Relaxed surfaces of ScRh4In3 (I4/mmm)

Miller indices refer to the conventional cell with roughly a = 4.5 Å, c = 12.7 Å. A slab's termination, or an adsorbate's site, needn't be the most stable one. Unless it was free, the lattice is the bulk crystal's, which may come from another functional.

A (100) slab (15 In, 20 Rh and 5 Sc atoms), relaxed in LDA:
40
Lattice="4.4655 0 0 0 12.5863 0 0 0 23.8309" pbc="T T F"
In 0 3.144 7.226
In 0 9.442 7.226
In 0 6.293 7.322
Sc 0 0 7.472
Rh 2.233 4.728 7.581
Rh 2.233 7.858 7.581
Rh 2.233 1.631 7.652
Rh 2.233 10.956 7.652
Sc 2.233 6.293 9.632
In 2.233 0 9.734
Rh 0 1.581 9.672
In 2.233 3.197 9.715
Rh 0 4.72 9.685
Rh 0 7.866 9.685
In 2.233 9.389 9.715
Rh 0 11.005 9.672
Sc 0 0 11.915
Rh 2.233 1.607 11.915
In 0 3.15 11.915
Rh 2.233 4.739 11.915
In 0 6.293 11.915
Rh 2.233 7.847 11.915
In 0 9.437 11.915
Rh 2.233 10.98 11.915
In 2.233 0 14.097
In 2.233 3.197 14.116
Rh 0 4.72 14.146
Rh 0 7.866 14.146
In 2.233 9.389 14.116
Rh 0 1.581 14.159
Sc 2.233 6.293 14.199
Rh 0 11.005 14.159
Rh 2.233 1.631 16.179
Rh 2.233 4.728 16.25
Rh 2.233 7.858 16.25
Rh 2.233 10.956 16.179
Sc 0 0 16.359
In 0 6.293 16.509
In 0 3.144 16.605
In 0 9.442 16.605

A (114) slab (15 In, 20 Rh and 5 Sc atoms), relaxed in LDA:
40
Lattice="6.3151 0 0 3.1576 8.9154 0 0 0 23.8275" pbc="T T F"
In 3.158 2.18 7.262
In 6.315 2.207 7.271
In 3.158 6.644 7.278
Sc 6.315 6.662 7.47
Rh 1.62 4.416 7.616
Rh 4.695 4.416 7.616
Rh 4.703 8.89 7.61
Rh 7.927 8.89 7.61
Rh 1.578 2.19 9.693
Rh 4.737 2.19 9.693
Sc 3.158 4.413 9.658
In 6.315 4.411 9.714
Rh 4.744 6.663 9.675
Rh 7.886 6.663 9.675
In 3.158 8.893 9.725
In 6.315 8.895 9.679
In 3.158 2.206 11.914
Sc 6.315 2.206 11.914
Rh 1.589 4.45 11.928
Rh 4.727 4.45 11.928
In 3.158 6.657 11.906
In 6.315 6.669 11.922
Rh 4.746 8.877 11.899
Rh 7.884 8.877 11.899
In 0 0 14.113
Rh 1.578 2.221 14.134
Rh 4.737 2.221 14.134
In 3.158 4.431 14.148
In 6.315 4.433 14.103
Rh 4.729 6.664 14.153
Rh 7.902 6.664 14.153
Sc 6.315 8.913 14.169
Rh 4.769 4.437 16.217
Rh 7.861 4.437 16.217
Rh 4.777 8.911 16.211
Rh 7.853 8.911 16.211
Sc 3.158 6.665 16.358
In 6.315 6.682 16.55
In 3.158 2.231 16.566
In 6.315 2.205 16.556

A (001) slab (6 In, 8 Rh and 2 Sc atoms), relaxed in LDA:
16
Lattice="4.4655 0 0 0 4.4655 0 0 0 27.4691" pbc="T T F"
In 0 0 7.589
Rh 2.233 0 9.075
Rh 0 2.233 9.075
In 2.233 2.233 10.495
Sc 0 0 10.581
Rh 2.233 0 12.196
Rh 0 2.233 12.196
In 0 0 13.735
In 2.233 2.233 13.734
Rh 2.233 0 15.273
Rh 0 2.233 15.273
Sc 2.233 2.233 16.888
In 0 0 16.974
Rh 2.233 0 18.394
Rh 0 2.233 18.394
In 2.233 2.233 19.88

A (116) slab (18 In, 24 Rh and 6 Sc atoms), relaxed in LDA:
48
Lattice="6.3151 0 0 0 11.3726 0 0 0 25.3693" pbc="T T F"
In 0 5.385 7.536
Rh 1.52 7.485 8.135
Rh 4.796 7.485 8.135
In 0 9.666 8.149
Sc 3.158 9.567 8.352
Rh 1.572 0.336 8.927
Rh 4.743 0.336 8.927
In 0 2.502 8.967
In 3.158 2.543 8.987
Rh 1.571 4.629 9.616
Rh 4.744 4.629 9.616
In 3.158 6.794 10.038
Sc 0 6.967 10.085
Rh 1.607 9.137 10.525
Rh 4.709 9.137 10.525
In 0 11.318 10.991
In 3.158 11.333 10.971
Rh 1.58 2.141 11.366
Rh 4.735 2.141 11.366
In 0 4.312 11.784
Sc 3.158 4.276 11.785
Rh 1.576 6.525 12.263
Rh 4.739 6.525 12.263
In 0 8.713 12.678
In 3.158 8.699 12.692
Rh 1.582 10.887 13.107
Rh 4.733 10.887 13.107
In 3.158 1.727 13.585
Sc 0 1.764 13.584
Rh 1.578 3.899 14.003
Rh 4.737 3.899 14.003
In 0 6.079 14.398
In 3.158 6.094 14.378
Rh 1.551 8.275 14.844
Rh 4.764 8.275 14.844
Sc 3.158 10.445 15.285
In 0 10.618 15.331
Rh 1.587 1.41 15.753
Rh 4.728 1.41 15.753
In 0 3.496 16.382
In 3.158 3.538 16.402
Rh 1.586 5.703 16.442
Rh 4.73 5.703 16.442
Sc 0 7.845 17.017
In 3.158 7.746 17.22
Rh 1.638 9.927 17.234
Rh 4.677 9.927 17.234
In 3.158 0.654 17.833
